Relaxed structures: I41/amd TiO2(112) on Pnma Sb2S3(100)

3 cells of TiO2(112) on 2 of Sb2S3(100), with [3-1-1] along [010]; the film is strained by +0.8% and −2.5% in the plane and +0.9% along its normal. The learned potential PET-MAD placed the film on the substrate, for up to three pairs of terminations. DFT then relaxed up to 6 Å on each side of the interface, with the rest of the substrate held and the rest of the film rigid, and the same atoms of each slab alone.

The strained slab of I41/amd TiO2(112) alone (96 O and 48 Ti atoms), relaxed in r2SCAN+rVV10:
144
Lattice="-7.6777 0 0 -3.8389 -11.2201 0 0 0 32" pbc="T T F"
O -5.906 -9.32 6.833
O -3.169 -8.259 6.838
O -2.068 -5.579 6.833
O -7.008 -4.519 6.838
O -5.906 -1.839 6.833
O -3.169 -0.78 6.838
Ti -5.999 -10.895 7.845
Ti -4.773 -8.308 7.802
Ti -9.838 -7.154 7.845
Ti -8.612 -4.568 7.801
Ti -5.999 -3.414 7.845
Ti -4.773 -0.828 7.801
O -7.419 -10.632 8.872
O -4.52 -9.701 8.863
O -3.581 -6.892 8.872
O -8.359 -5.961 8.863
O -7.419 -3.152 8.873
O -4.52 -2.221 8.863
O -9.864 -11.104 9.048
O -6.025 -7.364 9.048
O -2.186 -3.624 9.048
O -8.852 -8.371 9.073
O -5.013 -4.631 9.073
O -1.174 -0.891 9.073
Ti -3.826 -10.963 10.098
Ti -7.665 -7.223 10.098
Ti -3.826 -3.483 10.098
Ti -8.701 -10.003 10.153
Ti -4.863 -6.263 10.153
Ti -1.024 -2.523 10.153
O -10.3 -9.76 11.127
O -7.422 -8.803 11.101
O -6.461 -6.019 11.127
O -3.583 -5.063 11.1
O -2.622 -2.28 11.127
O -7.422 -1.323 11.1
O -7.948 -11.185 11.495
O -5.047 -10.254 11.474
O -4.109 -7.445 11.495
O -8.886 -6.514 11.474
O -7.948 -3.705 11.495
O -5.048 -2.774 11.474
Ti -6.716 -9.972 12.446
Ti -2.877 -6.232 12.446
Ti -6.716 -2.492 12.446
Ti -3.834 -9.108 12.485
Ti -7.673 -5.368 12.485
Ti -3.834 -1.628 12.485
O -5.486 -8.833 13.467
O -10.302 -7.864 13.45
O -9.324 -5.093 13.467
O -6.463 -4.124 13.45
O -5.486 -1.353 13.467
O -2.624 -0.384 13.45
O -10.768 -10.246 13.841
O -7.908 -9.274 13.82
O -6.929 -6.506 13.841
O -4.069 -5.534 13.82
O -3.09 -2.766 13.841
O -7.908 -1.794 13.82
Ti -9.558 -9.001 14.801
Ti -6.676 -8.137 14.84
Ti -5.72 -5.261 14.801
Ti -2.837 -4.397 14.84
Ti -1.881 -1.52 14.801
Ti -6.676 -0.657 14.84
O -9.305 -10.633 15.805
O -8.328 -7.862 15.822
O -5.466 -6.893 15.805
O -4.489 -4.122 15.822
O -1.628 -3.153 15.805
O -0.65 -0.382 15.822
O -5.932 -9.275 16.196
O -3.073 -8.303 16.175
O -2.093 -5.535 16.196
O -6.912 -4.563 16.175
O -5.932 -1.795 16.196
O -3.073 -0.823 16.175
Ti -5.68 -10.906 17.195
Ti -4.723 -8.03 17.156
Ti -9.518 -7.166 17.195
Ti -8.562 -4.29 17.156
Ti -5.68 -3.426 17.195
Ti -4.723 -0.549 17.156
O -7.331 -10.631 18.177
O -4.47 -9.662 18.16
O -3.492 -6.891 18.177
O -8.309 -5.922 18.16
O -7.331 -3.151 18.177
O -4.47 -2.182 18.16
O -9.754 -11.072 18.53
O -5.915 -7.332 18.53
O -2.076 -3.592 18.53
O -8.774 -8.304 18.551
O -4.935 -4.564 18.551
O -1.097 -0.824 18.551
Ti -3.726 -10.799 19.512
Ti -7.565 -7.059 19.512
Ti -3.726 -3.319 19.512
Ti -8.522 -9.935 19.55
Ti -4.683 -6.195 19.55
Ti -0.844 -2.455 19.55
O -10.193 -9.662 20.523
O -7.293 -8.728 20.498
O -6.354 -5.922 20.523
O -3.454 -4.988 20.498
O -2.516 -2.182 20.523
O -7.293 -1.248 20.498
O -7.821 -11.108 20.894
O -4.938 -10.154 20.869
O -3.982 -7.368 20.894
O -8.777 -6.414 20.869
O -7.821 -3.628 20.894
O -4.938 -2.674 20.869
Ti -6.536 -9.922 21.838
Ti -2.697 -6.182 21.838
Ti -6.536 -2.442 21.838
Ti -3.753 -8.943 21.895
Ti -7.592 -5.203 21.895
Ti -3.753 -1.463 21.895
O -5.382 -8.793 22.931
O -10.214 -7.803 22.908
O -9.221 -5.053 22.931
O -6.375 -4.062 22.908
O -5.382 -1.313 22.931
O -2.536 -0.323 22.908
O -7.806 -9.283 23.131
O -3.967 -5.543 23.131
O -7.806 -1.803 23.131
O -10.734 -10.19 23.151
O -6.895 -6.449 23.151
O -3.056 -2.709 23.151
Ti -9.241 -9.03 24.139
Ti -5.402 -5.29 24.139
Ti -1.564 -1.55 24.139
Ti -6.643 -7.862 24.188
Ti -2.804 -4.122 24.188
Ti -6.643 -0.382 24.188
O -9.331 -10.608 25.159
O -8.246 -7.918 25.161
O -5.492 -6.868 25.159
O -4.407 -4.178 25.161
O -1.653 -3.128 25.159
O -0.568 -0.438 25.161
